Relaxed surfaces of PtZn3 (Pm-3m)

Miller indices refer to the conventional cell with roughly a = 3.9 Å. A slab's termination, or an adsorbate's site, needn't be the most stable one. Unless it was free, the lattice is the bulk crystal's, which may come from another functional.

A (111) slab (7 Pt and 21 Zn atoms), relaxed in r2SCAN:
28
Lattice="5.4066 0 0 2.7033 4.6822 0 0 0 27.4633" pbc="T T F"
Zn 4.056 2.342 6.998
Zn 6.757 2.342 6.998
Zn 5.407 4.681 6.998
Pt 0 0 7.236
Zn 1.362 0.786 9.318
Zn 4.045 0.786 9.318
Zn 2.703 3.11 9.318
Pt 5.407 3.121 9.333
Pt 2.703 1.561 11.525
Zn 5.407 1.564 11.526
Zn 4.058 3.9 11.526
Zn 6.756 3.9 11.526
Pt 0 0 13.732
Zn 2.703 0 13.732
Zn 1.352 2.341 13.732
Zn 4.055 2.341 13.732
Zn 1.354 0.782 15.938
Zn 4.052 0.782 15.938
Zn 2.703 3.118 15.938
Pt 5.407 3.121 15.939
Pt 2.703 1.561 18.131
Zn 5.407 1.573 18.145
Zn 4.065 3.896 18.145
Zn 6.748 3.896 18.145
Pt 0 0 20.227
Zn 2.703 0.001 20.465
Zn 1.353 2.34 20.465
Zn 4.054 2.34 20.465

A (110) slab (12 Pt and 36 Zn atoms), relaxed in r2SCAN:
48
Lattice="5.4066 0 0 0 7.646 0 0 0 30.4397" pbc="T T F"
Zn 2.703 0 7.284
Pt 0 0 7.485
Zn 1.358 2.011 8.288
Zn 4.048 2.011 8.288
Zn 1.358 5.635 8.288
Zn 4.048 5.635 8.288
Pt 2.703 3.823 9.561
Zn 0 3.823 9.72
Zn 0 0 9.941
Pt 2.703 0 10.007
Zn 1.366 1.981 11.122
Zn 4.041 1.981 11.122
Zn 1.366 5.665 11.122
Zn 4.041 5.665 11.122
Pt 0 0 12.52
Pt 0 3.823 12.539
Zn 2.703 3.823 12.468
Zn 2.703 0 12.582
Zn 1.352 1.908 13.861
Zn 4.055 1.908 13.861
Zn 1.352 5.738 13.861
Zn 4.055 5.738 13.861
Zn 0 0 15.2
Zn 0 3.823 15.24
Pt 2.703 3.823 15.175
Pt 2.703 0 15.265
Zn 1.352 1.915 16.579
Zn 4.055 1.915 16.579
Zn 1.352 5.731 16.579
Zn 4.055 5.731 16.579
Pt 0 0 17.9
Pt 0 3.823 17.92
Zn 2.703 3.823 17.857
Zn 2.703 0 17.972
Zn 1.366 1.842 19.318
Zn 4.041 1.842 19.318
Zn 1.366 5.804 19.318
Zn 4.041 5.804 19.318
Pt 2.703 3.823 20.433
Zn 0 3.823 20.498
Zn 0 0 20.72
Pt 2.703 0 20.879
Zn 1.358 1.812 22.152
Zn 4.048 1.812 22.152
Zn 1.358 5.834 22.152
Zn 4.048 5.834 22.152
Pt 0 3.823 22.955
Zn 2.703 3.823 23.156

A (221) slab (16 Pt and 48 Zn atoms), relaxed in r2SCAN:
64
Lattice="5.4066 0 0 0 16.2197 0 0 0 24.4147" pbc="T T F"
Zn 1.341 1.092 7.316
Zn 4.065 1.092 7.316
Zn 0 15.137 7.686
Zn 2.703 6.971 7.776
Pt 0 6.884 7.946
Pt 2.703 15.221 8.016
Zn 1.366 4.755 8.084
Zn 4.04 4.755 8.084
Zn 1.341 13.013 8.251
Zn 4.066 13.013 8.251
Zn 2.703 10.903 8.844
Pt 2.703 2.69 8.867
Zn 0 2.668 8.966
Pt 0 10.946 9.128
Zn 1.336 8.646 9.299
Zn 4.07 8.646 9.299
Zn 1.368 0.414 9.843
Zn 4.039 0.414 9.843
Zn 0 6.279 10.336
Pt 2.703 6.287 10.362
Pt 0 14.43 10.405
Zn 2.703 14.365 10.459
Zn 1.374 4.042 10.858
Zn 4.033 4.042 10.858
Zn 1.361 12.21 10.994
Zn 4.046 12.21 10.994
Pt 2.703 9.901 11.309
Zn 0 9.879 11.493
Pt 0 1.856 11.593
Zn 2.703 1.857 11.573
Zn 1.354 7.697 12.079
Zn 4.052 7.697 12.079
Zn 1.354 15.731 12.336
Zn 4.052 15.731 12.336
Pt 0 5.353 12.822
Zn 2.703 5.352 12.841
Zn 0 13.55 12.922
Pt 2.703 13.528 13.106
Zn 1.361 11.219 13.421
Zn 4.046 11.219 13.421
Zn 1.374 3.167 13.557
Zn 4.033 3.167 13.557
Pt 0 8.998 14.01
Zn 2.703 9.063 13.956
Zn 0 0.93 14.079
Pt 2.703 0.921 14.053
Zn 1.368 6.795 14.572
Zn 4.039 6.795 14.572
Zn 1.336 14.782 15.115
Zn 4.07 14.782 15.115
Pt 0 12.483 15.286
Zn 0 4.54 15.449
Pt 2.703 4.518 15.548
Zn 2.703 12.526 15.571
Zn 1.341 10.415 16.163
Zn 4.066 10.415 16.163
Zn 1.366 2.454 16.33
Zn 4.04 2.454 16.33
Pt 2.703 8.207 16.399
Pt 0 0.325 16.468
Zn 2.703 0.238 16.639
Zn 0 8.291 16.728
Zn 1.341 6.116 17.099
Zn 4.065 6.116 17.099

A (211) slab (14 Pt and 42 Zn atoms), relaxed in r2SCAN:
56
Lattice="5.4066 0 0 0 13.2433 0 0 0 25.1452" pbc="T T F"
Zn 1.388 0.552 7.376
Zn 4.018 0.552 7.376
Zn 2.703 2.701 7.601
Zn 2.703 8.873 7.958
Pt 0 2.557 8.105
Pt 0 9.087 8.13
Zn 1.342 11.173 8.432
Zn 4.065 11.173 8.432
Zn 1.362 4.689 8.508
Zn 4.044 4.689 8.508
Zn 0 6.743 9.168
Pt 2.703 6.712 9.429
Zn 0 0.003 9.523
Pt 2.703 13.085 9.565
Zn 1.396 2.177 10.229
Zn 4.011 2.177 10.229
Zn 1.34 8.862 10.288
Zn 4.066 8.862 10.288
Pt 0 4.374 10.955
Zn 2.703 4.445 10.95
Zn 2.703 11.011 11.081
Pt 0 11.058 11.077
Zn 1.319 6.61 11.696
Zn 4.087 6.61 11.696
Zn 1.343 13.24 11.864
Zn 4.063 13.24 11.864
Zn 0 2.207 12.573
Pt 2.703 2.207 12.573
Zn 0 8.829 12.573
Pt 2.703 8.829 12.573
Zn 1.343 4.418 13.281
Zn 4.063 4.418 13.281
Zn 1.319 11.047 13.449
Zn 4.087 11.047 13.449
Pt 0 6.6 14.068
Zn 2.703 6.646 14.064
Pt 0 0.041 14.19
Zn 2.703 13.213 14.195
Zn 1.396 2.237 14.916
Zn 4.011 2.237 14.916
Zn 1.34 8.796 14.857
Zn 4.066 8.796 14.857
Zn 0 4.411 15.622
Pt 2.703 4.572 15.581
Pt 2.703 10.946 15.716
Zn 0 10.915 15.977
Zn 1.362 12.968 16.637
Zn 4.044 12.968 16.637
Zn 1.342 6.485 16.713
Zn 4.065 6.485 16.713
Pt 0 1.857 17.04
Pt 0 8.571 17.015
Zn 2.703 8.785 17.188
Zn 2.703 1.714 17.544
Zn 1.388 3.862 17.769
Zn 4.018 3.862 17.769
